Relaxed structures from a DFT study of the etch step (*Si)2(*SiCl)GeCl + Cl2(g) → (*Si)2GeCl2 + *SiCl2 (Cl2 breaking the Ge-Si dimer bond; Ge in place of the reacting Si atom) on Si(100)-(2×1), with one Cl on each dimer atom

They can include metastable forms and reference structures, such as a clean host or a free molecule. Learned potentials proposed many of the starting structures, and made any amorphous part.

A slab (Cl8GeH16Si55), relaxed in r2SCAN+rVV10 with the first 32 atoms held:
80
Lattice="10.8715 0 0 0 10.8715 0 0 0 22.5" pbc="T T F"
H 0.805 0.805 6.004
H 6.24 0.804 6
H 1.913 1.913 6.004
H 7.35 1.914 6
H 3.523 3.523 6.004
H 8.958 3.522 6
H 4.63 4.63 6.004
H 10.068 4.632 6
H 0.804 6.24 6
H 6.241 6.241 6.004
H 1.914 7.35 6
H 7.348 7.348 6.004
H 3.522 8.958 6
H 8.959 8.959 6.004
H 4.632 10.068 6
H 10.066 10.066 6.004
Si 0 0 6.927
Si 5.436 0 6.927
Si 2.718 2.718 6.927
Si 8.154 2.718 6.927
Si 0 5.436 6.927
Si 5.436 5.436 6.927
Si 2.718 8.154 6.927
Si 8.154 8.154 6.927
Si 4.077 1.359 8.286
Si 9.513 1.359 8.286
Si 1.359 4.077 8.286
Si 6.795 4.077 8.286
Si 4.077 6.795 8.286
Si 9.513 6.795 8.286
Si 1.359 9.513 8.286
Si 6.795 9.513 8.286
Si 8.131 0.022 9.643
Si 5.455 2.698 9.645
Si 10.852 2.739 9.642
Si 8.175 5.414 9.641
Si 2.696 5.457 9.644
Si 0.022 8.132 9.643
Si 5.415 8.174 9.642
Si 2.74 10.85 9.641
Si 1.36 1.357 10.923
Si 4.075 4.079 10.929
Si 6.797 6.793 10.923
Si 9.513 9.512 10.922
Si 6.793 1.36 11.077
Si 9.512 4.076 11.072
Si 1.36 6.794 11.078
Si 4.078 9.513 11.072
Si 0 0 12.244
Si 2.715 2.717 12.249
Si 5.437 5.439 12.249
Si 8.154 8.154 12.244
Si 8.155 2.719 12.472
Si 10.865 5.437 12.471
Si 2.717 8.16 12.471
Si 5.435 10.87 12.472
Si 9.574 1.29 13.723
Si 4.01 1.417 13.727
Si 1.392 3.992 13.72
Si 6.736 4.144 13.727
Si 4.162 6.761 13.719
Si 9.446 6.861 13.725
Si 6.864 9.451 13.723
Si 1.292 9.579 13.725
Si 2.211 0.501 14.943
Si 0.491 2.203 14.945
Si 4.971 3.183 14.95
Ge 3.232 4.922 14.943
Si 7.652 5.943 14.943
Si 5.95 7.663 14.945
Si 10.369 8.656 14.939
Si 8.659 10.366 14.936
Cl 2.709 0.004 16.877
Cl 5.474 2.68 16.876
Cl 10.868 2.706 16.876
Cl 8.15 5.445 16.876
Cl 5.447 8.157 16.876
Cl 10.864 8.161 16.872
Cl 8.166 10.86 16.872
Cl 2.712 5.441 16.979

A slab (Cl8GeH16Si55), relaxed in r2SCAN+rVV10 with the first 32 atoms held:
80
Lattice="10.8715 0 0 0 10.8715 0 0 0 27.5" pbc="T T F"
H 0.805 0.805 6.004
H 6.24 0.804 6
H 1.913 1.913 6.004
H 7.35 1.914 6
H 3.523 3.523 6.004
H 8.958 3.522 6
H 4.63 4.63 6.004
H 10.068 4.632 6
H 0.804 6.24 6
H 6.241 6.241 6.004
H 1.914 7.35 6
H 7.348 7.348 6.004
H 3.522 8.958 6
H 8.959 8.959 6.004
H 4.632 10.068 6
H 10.066 10.066 6.004
Si 0 0 6.927
Si 5.436 0 6.927
Si 2.718 2.718 6.927
Si 8.154 2.718 6.927
Si 0 5.436 6.927
Si 5.436 5.436 6.927
Si 2.718 8.154 6.927
Si 8.154 8.154 6.927
Si 4.077 1.359 8.286
Si 9.513 1.359 8.286
Si 1.359 4.077 8.286
Si 6.795 4.077 8.286
Si 4.077 6.795 8.286
Si 9.513 6.795 8.286
Si 1.359 9.513 8.286
Si 6.795 9.513 8.286
Si 8.131 0.022 9.643
Si 5.455 2.698 9.645
Si 10.852 2.739 9.642
Si 8.175 5.414 9.64
Si 2.696 5.457 9.643
Si 0.022 8.132 9.643
Si 5.415 8.174 9.642
Si 2.74 10.85 9.641
Si 1.36 1.357 10.923
Si 4.074 4.079 10.929
Si 6.796 6.793 10.922
Si 9.513 9.513 10.922
Si 6.793 1.36 11.077
Si 9.512 4.076 11.072
Si 1.36 6.794 11.078
Si 4.077 9.513 11.072
Si -0.001 0 12.244
Si 2.714 2.717 12.249
Si 5.437 5.439 12.249
Si 8.154 8.154 12.244
Si 8.155 2.719 12.472
Si 10.865 5.437 12.471
Si 2.717 8.16 12.471
Si 5.434 10.87 12.472
Si 9.574 1.29 13.723
Si 4.009 1.417 13.727
Si 1.392 3.992 13.719
Si 6.736 4.144 13.727
Si 4.161 6.761 13.719
Si 9.446 6.861 13.725
Si 6.864 9.451 13.723
Si 1.292 9.579 13.725
Si 2.211 0.501 14.943
Si 0.491 2.204 14.945
Si 4.97 3.183 14.95
Ge 3.231 4.922 14.943
Si 7.652 5.943 14.943
Si 5.95 7.663 14.945
Si 10.369 8.656 14.939
Si 8.658 10.367 14.936
Cl 2.709 0.005 16.877
Cl 5.472 2.681 16.876
Cl 10.868 2.705 16.877
Cl 8.149 5.445 16.877
Cl 5.447 8.157 16.876
Cl 10.863 8.161 16.872
Cl 8.165 10.86 16.872
Cl 2.711 5.441 16.978

A slab (Cl10GeH16Si55), relaxed in r2SCAN+rVV10 with the first 32 atoms held:
82
Lattice="10.8715 0 0 0 10.8715 0 0 0 27.5" pbc="T T F"
H 0.805 0.805 6.004
H 6.24 0.804 6
H 1.913 1.913 6.004
H 7.35 1.914 6
H 3.523 3.523 6.004
H 8.958 3.522 6
H 4.63 4.63 6.004
H 10.068 4.632 6
H 0.804 6.24 6
H 6.241 6.241 6.004
H 1.914 7.35 6
H 7.348 7.348 6.004
H 3.522 8.958 6
H 8.959 8.959 6.004
H 4.632 10.068 6
H 10.066 10.066 6.004
Si 0 0 6.927
Si 5.436 0 6.927
Si 2.718 2.718 6.927
Si 8.154 2.718 6.927
Si 0 5.436 6.927
Si 5.436 5.436 6.927
Si 2.718 8.154 6.927
Si 8.154 8.154 6.927
Si 4.077 1.359 8.286
Si 9.513 1.359 8.286
Si 1.359 4.077 8.286
Si 6.795 4.077 8.286
Si 4.077 6.795 8.286
Si 9.513 6.795 8.286
Si 1.359 9.513 8.286
Si 6.795 9.513 8.286
Si 8.131 0.022 9.643
Si 5.456 2.698 9.645
Si 10.851 2.74 9.643
Si 8.175 5.414 9.64
Si 2.697 5.456 9.643
Si 0.021 8.13 9.644
Si 5.416 8.174 9.643
Si 2.739 10.851 9.64
Si 1.359 1.356 10.922
Si 4.075 4.079 10.93
Si 6.799 6.793 10.922
Si 9.51 9.512 10.921
Si 6.794 1.361 11.079
Si 9.511 4.076 11.073
Si 1.359 6.792 11.078
Si 4.079 9.515 11.071
Si 10.868 0 12.242
Si 2.713 2.717 12.249
Si 5.441 5.438 12.249
Si 8.152 8.154 12.246
Si 5.435 -0.001 12.472
Si 8.155 2.72 12.475
Si 10.864 5.436 12.472
Si 2.717 8.16 12.466
Si 9.576 1.289 13.727
Si 4.01 1.42 13.727
Si 1.393 3.992 13.722
Si 6.735 4.143 13.732
Si 4.164 6.765 13.714
Si 9.445 6.861 13.727
Si 6.863 9.453 13.727
Si 1.289 9.577 13.718
Si 2.219 0.488 14.94
Si 0.499 2.198 14.947
Ge 3.23 4.931 14.937
Si 7.651 5.942 14.946
Si 5.95 7.663 14.949
Si 10.368 8.657 14.939
Si 8.657 10.368 14.94
Si 4.965 3.186 14.958
Cl 2.733 10.804 16.85
Cl 5.45 2.685 16.888
Cl 10.848 2.706 16.88
Cl 8.148 5.446 16.88
Cl 5.456 8.146 16.884
Cl 10.854 8.172 16.875
Cl 8.171 10.854 16.879
Cl 2.692 5.497 16.955
Cl 2.31 2.644 19.18
Cl 3.859 2.3 20.388

A slab (Cl10GeH16Si55), relaxed in r2SCAN+rVV10 with the first 32 atoms held:
82
Lattice="10.8715 0 0 0 10.8715 0 0 0 27.5" pbc="T T F"
H 0.805 0.805 6.004
H 6.24 0.804 6
H 1.913 1.913 6.004
H 7.35 1.914 6
H 3.523 3.523 6.004
H 8.958 3.522 6
H 4.63 4.63 6.004
H 10.068 4.632 6
H 0.804 6.24 6
H 6.241 6.241 6.004
H 1.914 7.35 6
H 7.348 7.348 6.004
H 3.522 8.958 6
H 8.959 8.959 6.004
H 4.632 10.068 6
H 10.066 10.066 6.004
Si 0 0 6.927
Si 5.436 0 6.927
Si 2.718 2.718 6.927
Si 8.154 2.718 6.927
Si 0 5.436 6.927
Si 5.436 5.436 6.927
Si 2.718 8.154 6.927
Si 8.154 8.154 6.927
Si 4.077 1.359 8.286
Si 9.513 1.359 8.286
Si 1.359 4.077 8.286
Si 6.795 4.077 8.286
Si 4.077 6.795 8.286
Si 9.513 6.795 8.286
Si 1.359 9.513 8.286
Si 6.795 9.513 8.286
Si 8.131 0.022 9.643
Si 5.455 2.698 9.645
Si 10.853 2.738 9.642
Si 8.176 5.414 9.641
Si 2.697 5.457 9.644
Si 0.022 8.13 9.643
Si 5.415 8.174 9.642
Si 2.74 10.85 9.641
Si 1.361 1.357 10.923
Si 4.074 4.078 10.93
Si 6.796 6.794 10.921
Si 9.512 9.511 10.92
Si 6.792 1.36 11.077
Si 9.514 4.076 11.072
Si 1.36 6.794 11.079
Si 4.078 9.512 11.073
Si 5.436 5.441 12.248
Si 8.154 8.154 12.244
Si 10.87 10.87 12.241
Si 2.715 2.716 12.252
Si 8.156 2.719 12.469
Si 10.867 5.436 12.472
Si 2.718 8.159 12.472
Si 5.434 10.868 12.473
Si 9.571 1.287 13.719
Si 4.011 1.417 13.731
Si 1.395 3.993 13.724
Si 6.738 4.146 13.721
Si 4.161 6.758 13.723
Si 9.446 6.861 13.724
Si 6.864 9.451 13.724
Si 1.291 9.579 13.723
Si 2.204 0.505 14.94
Si 0.483 2.206 14.943
Si 4.98 3.181 14.948
Si 7.652 5.942 14.943
Si 5.95 7.662 14.945
Si 10.369 8.654 14.938
Si 8.659 10.364 14.938
Ge 3.237 4.917 14.952
Cl 5.52 2.671 16.859
Cl 10.836 2.708 16.866
Cl 8.148 5.447 16.877
Cl 5.447 8.16 16.876
Cl 10.868 8.155 16.869
Cl 2.693 10.85 16.877
Cl 8.171 10.851 16.876
Cl 2.724 5.43 16.99
Cl 2.765 2.259 19.15
Cl 3.165 3.731 20.436

A slab (Cl10GeH16Si55), relaxed in r2SCAN+rVV10 with the first 32 atoms held:
82
Lattice="10.8715 0 0 0 10.8715 0 0 0 27.5" pbc="T T F"
H 0.805 0.805 6.004
H 6.24 0.804 6
H 1.913 1.913 6.004
H 7.35 1.914 6
H 3.523 3.523 6.004
H 8.958 3.522 6
H 4.63 4.63 6.004
H 10.068 4.632 6
H 0.804 6.24 6
H 6.241 6.241 6.004
H 1.914 7.35 6
H 7.348 7.348 6.004
H 3.522 8.958 6
H 8.959 8.959 6.004
H 4.632 10.068 6
H 10.066 10.066 6.004
Si 0 0 6.927
Si 5.436 0 6.927
Si 2.718 2.718 6.927
Si 8.154 2.718 6.927
Si 0 5.436 6.927
Si 5.436 5.436 6.927
Si 2.718 8.154 6.927
Si 8.154 8.154 6.927
Si 4.077 1.359 8.286
Si 9.513 1.359 8.286
Si 1.359 4.077 8.286
Si 6.795 4.077 8.286
Si 4.077 6.795 8.286
Si 9.513 6.795 8.286
Si 1.359 9.513 8.286
Si 6.795 9.513 8.286
Si 2.724 0.005 9.622
Si 8.131 0.026 9.638
Si 5.459 2.708 9.647
Si 2.695 5.446 9.642
Si 0.024 8.128 9.638
Si 5.432 8.147 9.627
Si 10.848 2.742 9.664
Si 8.174 5.412 9.664
Si 4.076 4.081 10.942
Si 9.512 9.511 10.905
Si 1.367 1.37 10.955
Si 6.788 6.78 10.965
Si 4.083 9.519 10.973
Si 6.811 1.384 11.071
Si 9.504 4.073 11.121
Si 1.347 6.768 11.068
Si 10.822 0.029 12.238
Si 8.206 8.123 12.245
Si 2.797 2.675 12.294
Si 5.358 5.474 12.308
Si 2.681 8.234 12.349
Si 5.479 10.802 12.364
Si 8.091 2.763 12.543
Si 0.045 5.394 12.527
Si 4.05 1.216 13.679
Si 4.143 6.994 13.664
Si 1.229 9.544 13.652
Si 6.935 9.483 13.664
Si 9.577 1.342 13.761
Si 1.52 3.946 13.783
Si 6.577 4.168 13.824
Si 9.444 6.799 13.765
Si 2.208 0.366 14.905
Si 5.974 7.789 14.931
Si 10.348 8.638 14.924
Si 8.702 10.37 14.931
Si 0.563 2.15 14.981
Si 7.587 5.974 14.982
Si 5.205 2.655 15.108
Ge 2.932 5.495 15.054
Cl 6.693 2.052 16.36
Cl 3.585 2.718 16.467
Cl 4.692 5.448 16.476
Cl 1.448 5.961 16.524
Cl 5.541 8.582 16.778
Cl 2.633 10.481 16.77
Cl 0.043 2.565 16.927
Cl 8.152 5.556 16.917
Cl 10.701 8.453 16.937
Cl 8.396 10.567 16.957

A slab (Cl10GeH16Si55), relaxed in r2SCAN+rVV10 with the first 32 atoms held:
82
Lattice="10.8715 0 0 0 10.8715 0 0 0 27.5" pbc="T T F"
H 0.805 0.805 6.004
H 6.24 0.804 6
H 1.913 1.913 6.004
H 7.35 1.914 6
H 3.523 3.523 6.004
H 8.958 3.522 6
H 4.63 4.63 6.004
H 10.068 4.632 6
H 0.804 6.24 6
H 6.241 6.241 6.004
H 7.348 7.348 6.004
H 1.914 7.35 6
H 3.522 8.958 6
H 8.959 8.959 6.004
H 4.632 10.068 6
H 10.066 10.066 6.004
Si 0 0 6.927
Si 5.436 0 6.927
Si 2.718 2.718 6.927
Si 8.154 2.718 6.927
Si 0 5.436 6.927
Si 5.436 5.436 6.927
Si 2.718 8.154 6.927
Si 8.154 8.154 6.927
Si 4.077 1.359 8.286
Si 9.513 1.359 8.286
Si 1.359 4.077 8.286
Si 6.795 4.077 8.286
Si 4.077 6.795 8.286
Si 9.513 6.795 8.286
Si 1.359 9.513 8.286
Si 6.795 9.513 8.286
Si 8.14 0.012 9.641
Si 0.002 2.721 9.631
Si 5.452 2.692 9.648
Si 8.161 5.422 9.637
Si 2.694 5.464 9.635
Si 0.025 8.131 9.646
Si 5.41 8.172 9.633
Si 2.733 0.003 9.667
Si 4.06 4.083 10.917
Si 6.772 6.797 10.931
Si 9.527 9.516 10.932
Si 1.367 1.394 10.991
Si 9.517 4.054 11.009
Si 6.791 1.335 11.068
Si 1.38 6.803 11.078
Si 4.077 9.501 11.063
Si 8.124 8.176 12.235
Si 2.699 2.833 12.331
Si 5.421 5.403 12.252
Si 0.036 10.84 12.281
Si 8.212 2.673 12.408
Si 10.837 5.426 12.395
Si 2.751 8.15 12.496
Si 5.428 10.846 12.47
Si 6.823 4.122 13.611
Si 9.436 6.838 13.632
Si 9.592 1.265 13.726
Si 3.978 1.414 13.685
Si 1.31 4.115 13.811
Si 4.243 6.755 13.767
Si 1.325 9.544 13.802
Si 6.881 9.465 13.774
Si 5.444 2.764 14.895
Si 7.711 5.876 14.896
Si 10.344 8.573 14.896
Si 2.203 0.545 14.97
Si 0.459 2.228 14.973
Si 6.057 7.625 14.987
Si 8.731 10.318 14.967
Ge 2.596 5.722 15.221
Cl 2.521 7.929 15.903
Cl 6.543 1.533 16.092
Cl 4.536 3.965 16.314
Cl 8.17 5.188 16.779
Cl 10.418 7.864 16.829
Cl 2.777 0.235 16.923
Cl 10.703 2.525 16.904
Cl 5.725 8.043 16.97
Cl 8.611 10.523 17.021
Cl 1.924 5.17 17.227
